Relaxed surfaces of Ni6BSi2 (P-62m)

Miller indices refer to the conventional cell with roughly a = 6.1 Å, c = 2.8 Å. A slab's termination, or an adsorbate's site, needn't be the most stable one. Unless it was free, the lattice is the bulk crystal's, which may come from another functional.

A (11-21) slab (5 B, 30 Ni and 10 Si atoms), relaxed in PBEsol with the first 15 atoms held:
45
Lattice="6.6869 0 0 -1.5681 6.5005 0 0 0 23.2802" pbc="T T F"
Ni 2.845 0.313 9.872
Ni -0.363 2.839 9.872
Si 5.119 0.839 10.102
Si -0.385 5.173 10.102
Ni 1.691 2.148 11.115
B 2.959 3.758 11.134
Ni 0.093 0.118 11.593
Ni 4.902 4.14 11.658
Ni 2.875 5.736 11.658
Ni 4.028 1.816 11.935
Ni 0.82 4.342 11.935
Si 2.367 0.175 12.165
Si -0.385 2.342 12.165
Ni 2.875 3.651 13.178
B 4.143 5.261 13.196
B 0.56 0.711 7.194
Ni 4.472 5.679 7.187
Ni 2.496 1.207 7.581
Ni 0.588 2.709 7.581
Ni 2.888 3.668 7.594
Ni 5.174 1.338 7.847
Ni 0.088 5.344 7.847
Si 5.161 3.63 7.877
Si 2.318 5.869 7.877
Ni 0.517 0.657 9.142
B 1.795 2.28 9.105
Ni 4.029 5.117 9.533
Ni 3.746 2.639 9.6
Ni 1.687 4.26 9.6
Ni 1.299 1.65 13.612
Ni 5.651 0.735 13.749
Ni -0.611 5.666 13.749
Ni 5.23 3.332 13.952
Ni 2.013 5.866 13.952
Si 3.551 1.701 14.269
Si 0.821 3.851 14.269
Ni 3.985 5.06 15.247
B 0.123 0.156 15.422
Ni 2.069 0.557 15.684
Ni 0.056 2.142 15.684
Ni 2.42 3.073 15.777
Ni 4.689 0.752 15.99
Ni -0.368 4.735 15.99
Si 4.717 3.059 16.239
Si 1.868 5.302 16.239

A (20-21) slab (12 B, 72 Ni and 24 Si atoms), relaxed in PBEsol:
108
Lattice="6.0663 0 0 0 15.3959 0 0 0 25.4998" pbc="T T F"
Ni 1.471 0.143 7.256
Si 3.043 3.143 7.618
Ni 4.134 5.171 7.64
Si 0.052 10.934 7.694
Ni 1.093 12.976 7.684
Ni 3.731 0.988 8.049
B 5.917 0.973 8.022
Ni 5.365 2.912 8.021
Ni 2.22 6.792 7.961
Ni 0.74 8.717 7.99
Si 0.006 6.423 8.1
B 2.844 8.651 8.055
Ni 2.314 10.636 8.092
Si 3.053 14.097 8.087
Ni 5.316 14.514 8.06
Ni 1.24 4.463 8.301
Ni 4.294 12.154 8.447
Ni 4.482 9.69 8.734
Ni 1.463 2.027 8.862
Ni 4.22 7.311 9.183
Si 3.034 5.277 9.52
Si 6.06 12.975 9.626
Ni 1.228 14.971 9.552
Ni 5.316 1.124 9.923
B 6.036 3.034 9.873
Ni 3.744 3.05 9.893
Ni 5.36 4.974 9.862
Ni 2.319 8.883 9.933
B 3.197 10.762 9.882
Ni 2.297 12.588 9.879
Ni 0.572 10.688 9.998
Si 6.044 8.44 10.062
Si 3.022 0.867 10.238
Ni 1.233 6.482 10.314
Ni 4.107 14.229 10.27
Ni 1.504 4.022 10.738
Ni 4.53 11.863 10.95
Ni 4.335 9.399 11.29
Ni 1.146 1.655 11.372
Si 3.063 7.377 11.442
Si 6.055 15.006 11.496
B 0.112 5.125 11.741
Ni 3.644 5.117 11.738
Ni 5.306 6.977 11.704
Ni 2.32 10.878 11.741
Ni 5.334 3.25 11.786
Ni 0.751 12.832 11.822
B 2.946 12.827 11.837
Ni 2.294 14.776 11.908
Si 3.047 2.867 12.082
Ni 1.073 8.612 12.111
Si 0.002 10.684 12.234
Ni 4.27 0.86 12.286
Ni 4.525 13.796 12.722
Ni 1.492 6.24 12.778
Ni 1.236 3.78 13.214
Si 3.035 9.352 13.266
Si 0.014 1.773 13.418
Ni 4.106 11.424 13.389
Ni 5.327 5.26 13.592
Ni 2.301 1.39 13.714
Ni 3.784 7.204 13.678
B 5.979 7.208 13.663
Ni 5.353 9.157 13.759
Ni 2.273 13.059 13.796
Ni 0.61 14.918 13.762
B 3.146 14.91 13.759
Si 3.022 5.03 14.004
Ni 4.179 2.985 14.128
Si 0.03 12.658 14.058
Ni 1.302 10.636 14.209
Ni 1.497 8.172 14.55
Ni 4.537 0.617 14.762
Ni 1.074 5.806 15.23
Ni 4.266 13.554 15.185
Si 6.055 3.772 15.262
Si 3.011 11.595 15.438
Ni 3.605 9.348 15.501
Ni 0.71 1.589 15.607
B 3.003 1.606 15.627
Ni 2.283 3.516 15.577
Ni 5.33 7.448 15.621
B 0.164 9.273 15.618
Ni 5.352 11.153 15.567
Ni 2.327 15.062 15.638
Ni 4.261 5.064 15.948
Si 3.027 7.061 15.874
Si 0.001 14.758 15.98
Ni 1.187 12.725 16.317
Ni 4.496 2.612 16.638
Ni 1.449 10.346 16.765
Ni 1.261 7.882 17.052
Ni 4.273 0.177 17.199
Ni 2.283 5.522 17.439
Si 0.02 5.938 17.413
Ni 5.347 9.4 17.408
B 5.877 11.385 17.445
Si 3.039 13.613 17.4
Ni 2.331 1.727 17.479
Ni 0.698 3.651 17.451
B 2.884 3.667 17.478
Ni 3.774 11.318 17.51
Ni 5.253 13.244 17.539
Ni 4.126 7.059 17.816
Si 3.085 9.101 17.806
Si 0.01 1.497 17.882
Ni 1.101 14.864 17.859
Ni 4.504 4.496 18.244

A (10-10) slab (3 B, 18 Ni and 6 Si atoms), relaxed in PBEsol:
27
Lattice="2.8133 0 0 0 6.0663 0 0 0 28.5703" pbc="T T F"
Ni 1.407 1.769 7.109
Si 0 6.058 7.229
Ni 0 3.768 7.745
B 1.407 3.038 9.005
Ni 1.407 5.395 9.001
Ni 0 1.56 9.063
Ni 0 3.793 10.319
Si 0 0.007 10.774
Ni 1.407 1.87 11.084
Ni 1.407 4.897 12.239
Si 0 3.042 12.535
Ni 0 0.752 12.996
B 1.407 0.012 14.285
Ni 1.407 2.367 14.285
Ni 0 4.587 14.285
Ni 0 0.752 15.574
Si 0 3.042 16.036
Ni 1.407 4.897 16.331
Ni 1.407 1.87 17.486
Si 0 0.007 17.796
Ni 0 3.793 18.251
Ni 0 1.56 19.508
B 1.407 3.038 19.565
Ni 1.407 5.395 19.57
Ni 0 3.768 20.825
Si 0 6.058 21.341
Ni 1.407 1.769 21.461

A (11-20) slab (4 B, 24 Ni and 8 Si atoms), relaxed in PBEsol with the first 15 atoms held:
36
Lattice="2.8133 0 0 0 10.5072 0 0 0 25.314" pbc="T T F"
B 1.407 0 10.768
Si 0 3.502 10.768
Si 0 7.005 10.768
Ni 1.407 5.254 11.444
Ni 1.407 2.042 11.947
Ni 1.407 8.466 11.947
Ni 0 0 12.258
Ni 0 3.963 13.056
Ni 0 6.544 13.056
Si 0 1.751 13.801
B 1.407 5.254 13.801
Si 0 8.756 13.801
Ni 1.407 0 14.477
Ni 1.407 3.212 14.98
Ni 1.407 7.295 14.98
Ni 0 3.999 7.08
Ni 0 6.508 7.08
Si 0 1.775 7.677
B 1.407 5.254 7.749
Si 0 8.732 7.677
Ni 1.407 0 8.286
Ni 1.407 3.199 8.931
Ni 1.407 7.309 8.931
Ni 0 5.254 9.265
Ni 0 1.267 9.998
Ni 0 9.24 9.998
Ni 0 5.254 15.281
Ni 0 1.298 16.045
Ni 0 9.209 16.045
B 1.407 0 16.818
Si 0 3.507 16.919
Si 0 7 16.919
Ni 1.407 5.254 17.462
Ni 1.407 2.02 17.899
Ni 1.407 8.487 17.899
Ni 0 0 18.207

A (21-31) slab (7 B, 42 Ni and 14 Si atoms), relaxed in PBEsol with the first 22 atoms held:
63
Lattice="6.6869 0 0 -0.3845 8.265 0 0 0 25.067" pbc="T T F"
Si 0.799 8.009 10.505
Ni 1.691 3.362 10.619
Ni 4.902 5.427 10.647
Ni 0.82 5.691 10.865
Ni 4.028 3.245 11.495
Ni 0.093 1.516 11.588
Si 6.302 3.812 11.586
Ni 4.443 0.678 11.871
B 4.143 6.896 11.857
Si 2.367 1.714 12.127
Ni 2.875 5.333 12.241
Ni 6.086 7.397 12.27
Ni 2.004 7.662 12.487
Ni 5.212 5.215 13.118
Ni 1.277 3.486 13.21
Si 0.799 5.783 13.209
B 5.711 0.601 13.479
Ni 5.627 2.648 13.493
Si 3.551 3.684 13.749
Ni 0.967 1.102 13.892
Ni 4.059 7.303 13.863
Ni 3.572 1.367 14.11
Ni 0.449 2.941 7.124
B 0.558 0.948 7.21
Si 5.08 4.031 7.315
Ni 2.487 1.623 7.494
Ni 5.624 7.742 7.489
Ni 5.11 1.724 7.717
Si 3.486 8.07 8.151
Ni 4.119 5.832 8.346
Ni 1.243 7.675 8.262
Ni 1.759 5.057 8.632
B 1.697 3.041 8.654
Si 6.364 6.02 8.731
Ni 3.651 3.452 8.975
Ni 0.505 1.445 9.114
Ni 6.347 3.778 9.28
Ni 2.891 1.246 9.889
Si 5.102 1.862 9.973
Ni 5.209 7.813 9.95
B 2.974 4.925 10.233
Ni 2.878 6.968 10.21
Ni -0.267 7.18 14.741
Ni 2.462 5.475 14.821
Si 1.996 7.776 14.9
B 0.169 2.562 15.116
Ni 0.132 4.617 15.109
Ni 5.613 0.966 15.43
Si 4.737 5.653 15.375
Ni 2.118 3.054 15.483
Ni 4.743 3.293 15.711
Ni 1.174 0.865 16.431
Si 3.433 1.336 16.453
Ni 3.675 7.371 16.524
Ni 1.268 6.527 16.707
B 1.375 4.534 16.804
Ni 0.133 2.983 17.08
Ni 3.309 4.985 17.068
Si 5.932 7.566 17.09
Ni 5.899 5.256 17.273
Ni 5.184 1.222 17.791
Ni 2.507 2.829 17.81
Si 4.713 3.448 18.057
